Relaxed surfaces of HfTi5N5 (C2/m)

Miller indices refer to the conventional cell with roughly a = 9.6 Å, b = 4.3 Å, c = 6.1 Å, beta = 108.6°. A slab's termination, or an adsorbate's site, needn't be the most stable one. Unless it was free, the lattice is the bulk crystal's, which may come from another functional.

A (010) slab with CO added as an adsorbate (CHf4N20OTi20), relaxed in RPBE with the first 22 atoms held:
46
Lattice="6.1158 0 0 -3.0258 9.1899 0 0 0 21.5282" pbc="T T F"
N 1.561 1.55 6.216
N 4.578 1.605 6.176
N 1.545 4.595 6.168
N -1.488 7.585 6.176
N 1.529 7.64 6.216
Hf 0 0 6.303
Ti 3.058 0 6.408
Ti 3.021 2.933 6.407
Ti 0.109 3.014 6.374
Ti 2.981 6.176 6.374
Ti 0.069 6.257 6.407
N 0 0 8.383
Ti 1.523 1.577 8.44
N -0.012 3.043 8.428
N 3.107 3.057 8.449
Ti -1.513 4.595 8.421
N -0.017 6.133 8.449
N 3.102 6.147 8.428
Ti 1.567 7.613 8.44
Ti 4.614 1.623 8.454
Hf 1.545 4.595 8.455
Ti -1.524 7.567 8.454
Hf -0.001 0.007 10.576
N 1.552 1.548 10.633
N 4.566 1.548 10.614
Ti 0.03 3.015 10.568
Ti 3.046 2.975 10.562
N 1.544 4.594 10.641
Ti 0.042 6.217 10.551
Ti 3.068 6.176 10.586
N -1.459 7.669 10.571
N 1.527 7.653 10.6
Ti 3.059 0.037 10.727
Ti 4.598 4.605 12.568
Ti -1.497 7.541 12.603
Ti 1.598 7.616 12.639
Ti 1.504 1.496 12.724
Ti 4.564 1.616 12.692
N 3.121 3.114 12.728
Hf 1.548 4.584 12.711
N -0.021 3.019 12.784
N -0.01 6.112 12.785
N 3.114 6.111 12.821
N -3.018 9.172 12.842
C 0.034 9.082 12.942
O 3.065 0.833 13.976

A (010) slab with CO added as an adsorbate (CHf4N20OTi20), relaxed in RPBE with the first 22 atoms held:
46
Lattice="6.1158 0 0 -3.0258 9.1899 0 0 0 21.5282" pbc="T T F"
N 1.561 1.55 6.216
N 4.578 1.605 6.176
N 1.545 4.595 6.168
N -1.488 7.585 6.176
N 1.529 7.64 6.216
Hf 0 0 6.303
Ti 3.058 0 6.408
Ti 3.021 2.933 6.407
Ti 0.109 3.014 6.374
Ti 2.981 6.176 6.374
Ti 0.069 6.257 6.407
N 0 0 8.383
Ti 1.523 1.577 8.44
N -0.012 3.043 8.428
N 3.107 3.057 8.449
Ti -1.513 4.595 8.421
N -0.017 6.133 8.449
N 3.102 6.147 8.428
Ti 1.567 7.613 8.44
Ti 4.614 1.623 8.454
Hf 1.545 4.595 8.455
Ti -1.524 7.567 8.454
Hf 0 0 10.567
N 4.556 1.542 10.593
N 1.552 1.558 10.623
Ti 0.017 3.039 10.577
Ti 3.048 2.996 10.572
N 1.545 4.595 10.648
Ti 0.042 6.194 10.572
Ti 3.073 6.151 10.577
N -1.466 7.648 10.593
N 1.538 7.632 10.623
Ti 3.058 0 10.794
Ti 4.61 1.666 12.614
Ti -1.513 4.595 12.611
Ti -1.52 7.524 12.614
Ti 1.454 1.563 12.656
Hf 1.545 4.595 12.731
Ti 1.636 7.627 12.656
N 0 0 12.815
C 3.058 0 12.793
N 3.091 3.035 12.814
N -0.022 3.063 12.835
N 3.112 6.127 12.835
N -0.001 6.155 12.814
O 3.058 0 14.12
